Relaxed structures: CuPd(110) on LiTaO3(10−10) (lithium niobate structure)

The metal film is strained to fit the substrate, and the learned potential PET-MAD placed it. DFT then relaxed the substrate's upper half and the film's two nearest planes, with the rest of the film rigid.

The substrate's slab alone (12 Li, 36 O and 12 Ta atoms), relaxed in r2SCAN+rVV10:
60
Lattice="-1.7823 4.7951 0 -12.9007 -4.7951 0 0 0 28.0902" pbc="T T F"
O -6.363 -1.895 5.5
O -14.288 -0.325 5.5
Li -4.537 -1.643 6.149
Li -12.741 0.679 6.149
O -10.917 -2.257 6.429
O -5.072 1.772 6.428
O -9.426 0.166 6.499
O -2.361 0.91 6.499
Ta -0.813 -0.091 6.781
Ta -8.908 1.935 6.781
Ta -10.369 -1.19 7.727
Ta -3.961 1.321 7.727
O -8.408 -1.944 7.792
O -2.968 3.173 7.793
O -12.737 -3.861 8.012
O -4.291 -0.567 7.999
O -11.852 0.025 8
O -7.499 1.798 8.012
Li -7.583 -0.162 8.21
Li -1.18 2.362 8.211
O -10.741 -2.365 9.244
O -5.011 1.967 9.244
O -9.138 0.026 9.415
O -2.234 1.204 9.415
Ta -11.43 -4.249 9.463
Li -8.635 -3.21 9.463
Ta -4.98 -1.851 9.463
Li -2.185 -0.812 9.463
O -13.529 -1.327 9.662
O -6.443 -0.639 9.662
O -12.709 -3.585 10.747
Li -11.619 -1.555 10.656
Li -5.149 0.781 10.657
O -7.297 1.607 10.748
O -3.984 -0.784 10.822
O -11.763 0.39 10.823
Ta -8.058 -0.265 10.881
Ta -1.606 2.13 10.88
O -8.455 -2.149 11.055
O -3.138 3.298 11.056
O -13.644 -1.353 12.33
O -6.547 -0.692 12.329
O -9.203 0.368 12.344
O -2.06 0.904 12.345
O -10.872 -2.369 12.429
O -5.11 1.886 12.43
Ta -9.125 -3.369 12.496
Ta -4.443 3.785 12.495
Li -0.195 0.145 13.201
Li -8.282 2.164 13.192
Ta -12.227 -1.642 13.453
Ta -5.662 0.45 13.455
O -8.378 -2.288 13.759
O -3.172 3.456 13.76
O -4.083 -0.509 13.855
O -11.652 0.117 13.859
Li -8.449 -0.426 14.066
Li -2.011 2.003 14.065
O -12.975 -2.926 14.504
O -7.069 0.934 14.503

The strained film alone (24 Cu and 24 Pd atoms), relaxed in r2SCAN+rVV10:
48
Lattice="-1.7823 4.7951 0 -12.9007 -4.7951 0 0 0 28.0902" pbc="T T F"
Cu -8.559 -2.293 15.988
Pd -6.643 -0.75 15.98
Pd -9.321 0.192 15.985
Cu -7.402 1.734 16.001
Pd -12.714 -3.969 16.149
Pd -11.065 -1.819 16.105
Cu -13.591 -1.558 16.127
Cu -4.056 -1.149 16.128
Cu -11.907 0.586 16.122
Cu -2.369 0.999 16.126
Pd -4.894 1.257 16.108
Pd -3.247 3.411 16.139
Cu -8.861 2.129 18.023
Cu -10.427 -0.325 18.219
Cu -5.526 -0.256 18.215
Cu -11.973 -2.709 18.28
Pd -9.513 -2.718 18.298
Pd -12.869 -0.312 18.285
Pd -7.978 -0.274 18.301
Pd -3.084 -0.248 18.286
Pd -6.425 2.144 18.307
Pd -1.52 2.112 18.268
Cu -3.968 2.151 18.277
Cu -2.417 4.507 18.281
Pd -12.754 -3.88 20.42
Cu -13.645 -1.482 20.42
Pd -11.198 -1.482 20.42
Cu -8.751 -1.482 20.42
Pd -6.304 -1.482 20.42
Cu -12.089 0.915 20.42
Pd -9.642 0.915 20.42
Cu -7.195 0.915 20.42
Pd -4.748 0.915 20.42
Cu -2.3 0.915 20.42
Cu -5.639 3.313 20.42
Pd -3.192 3.313 20.42
Cu -11.976 -2.681 22.518
Pd -9.529 -2.681 22.517
Pd -12.867 -0.284 22.517
Cu -10.42 -0.284 22.518
Pd -7.973 -0.284 22.517
Cu -5.526 -0.284 22.518
Pd -3.078 -0.284 22.517
Cu -8.864 2.114 22.518
Pd -6.417 2.114 22.517
Cu -3.97 2.114 22.518
Pd -1.522 2.114 22.517
Cu -2.414 4.511 22.518

The substrate's slab alone (12 Li, 36 O and 12 Ta atoms), relaxed in r2SCAN+rVV10:
60
Lattice="-1.7823 4.7951 0 -12.9007 -4.7951 0 0 0 28.0902" pbc="T T F"
O -6.363 -1.895 5.5
O -14.288 -0.325 5.5
Li -4.537 -1.643 6.149
Li -12.741 0.679 6.149
O -10.917 -2.257 6.429
O -5.072 1.772 6.428
O -9.426 0.166 6.499
O -2.361 0.91 6.499
Ta -0.813 -0.091 6.781
Ta -8.908 1.935 6.781
Ta -10.369 -1.19 7.727
Ta -3.961 1.321 7.727
O -8.408 -1.944 7.792
O -2.968 3.173 7.793
O -12.737 -3.861 8.012
O -4.291 -0.567 7.999
O -11.852 0.025 8
O -7.499 1.798 8.012
Li -7.583 -0.162 8.21
Li -1.18 2.362 8.211
O -10.741 -2.365 9.244
O -5.011 1.967 9.244
O -9.138 0.026 9.415
O -2.234 1.204 9.415
Ta -11.43 -4.249 9.463
Li -8.635 -3.21 9.463
Ta -4.98 -1.851 9.463
Li -2.185 -0.812 9.463
O -13.529 -1.327 9.662
O -6.443 -0.639 9.662
Li -11.674 -1.57 10.706
Li -5.192 0.761 10.702
O -12.727 -3.632 10.765
O -3.986 -0.806 10.825
O -11.777 0.404 10.825
O -7.34 1.631 10.765
Ta -8.08 -0.275 10.891
Ta -1.63 2.123 10.891
O -8.395 -2.165 11.079
O -3.101 3.35 11.079
O -13.569 -1.419 12.306
O -6.535 -0.599 12.305
Li -0.165 -0.029 12.294
O -9.207 0.374 12.329
O -2.063 0.898 12.33
Li -8.379 2.31 12.291
Ta -9.159 -3.37 12.561
O -10.934 -2.487 12.559
O -5.217 1.925 12.55
Ta -4.467 3.762 12.56
Ta -12.238 -1.608 13.565
Ta -5.648 0.413 13.561
O -8.404 -2.233 13.729
O -3.15 3.402 13.729
O -4.016 -0.463 13.916
O -11.562 0.115 13.915
Li -8.424 -0.396 14.187
Li -1.97 1.998 14.19
O -13.037 -2.606 14.806
O -6.907 0.662 14.798

The strained film alone (24 Cu and 24 Pd atoms), relaxed in r2SCAN+rVV10:
48
Lattice="-1.7823 4.7951 0 -12.9007 -4.7951 0 0 0 28.0902" pbc="T T F"
Pd -11.332 -4.055 16.777
Cu -12.223 -1.656 16.766
Pd -9.776 -1.657 16.777
Cu -7.329 -1.656 16.766
Pd -4.882 -1.657 16.777
Cu -10.667 0.741 16.766
Pd -8.22 0.74 16.777
Cu -5.773 0.741 16.766
Pd -3.326 0.74 16.777
Cu -0.878 0.741 16.766
Cu -4.217 3.139 16.766
Pd -1.77 3.138 16.777
Pd -13 -2.858 18.93
Cu -10.553 -2.858 18.92
Pd -8.105 -2.858 18.93
Cu -13.891 -0.46 18.92
Pd -11.444 -0.46 18.93
Cu -8.997 -0.46 18.92
Pd -6.549 -0.46 18.93
Cu -4.103 -0.46 18.92
Pd -1.655 -0.46 18.93
Cu -7.441 1.937 18.92
Pd -4.993 1.937 18.93
Cu -2.547 1.937 18.92
Pd -11.329 -4.056 21.09
Cu -12.22 -1.659 21.09
Pd -9.773 -1.659 21.09
Cu -7.326 -1.659 21.09
Pd -4.879 -1.659 21.09
Cu -10.664 0.739 21.09
Pd -8.217 0.739 21.09
Cu -5.77 0.739 21.09
Pd -3.323 0.739 21.09
Cu -0.876 0.739 21.09
Cu -4.214 3.136 21.09
Pd -1.767 3.136 21.09
Pd -12.998 -2.858 23.187
Cu -10.551 -2.858 23.187
Pd -8.104 -2.858 23.187
Cu -13.89 -0.46 23.187
Pd -11.442 -0.46 23.187
Cu -8.995 -0.46 23.187
Pd -6.548 -0.46 23.187
Cu -4.101 -0.46 23.187
Pd -1.654 -0.46 23.187
Cu -7.439 1.938 23.187
Pd -4.992 1.937 23.187
Cu -2.545 1.938 23.187
